Relaxed crystal structures

Fe4AlSi3 (P4/mmm), relaxed in PBEsol:
{"group": "P4/mmm", "cell": {"a": 3.886, "c": 5.507}, "sites": [["Fe", "4i", 0, 0.5, 0.2577], ["Al", "1a", 0, 0, 0], ["Si", "1b", 0, 0, 0.5], ["Si", "1c", 0.5, 0.5, 0], ["Si", "1d", 0.5, 0.5, 0.5]]}
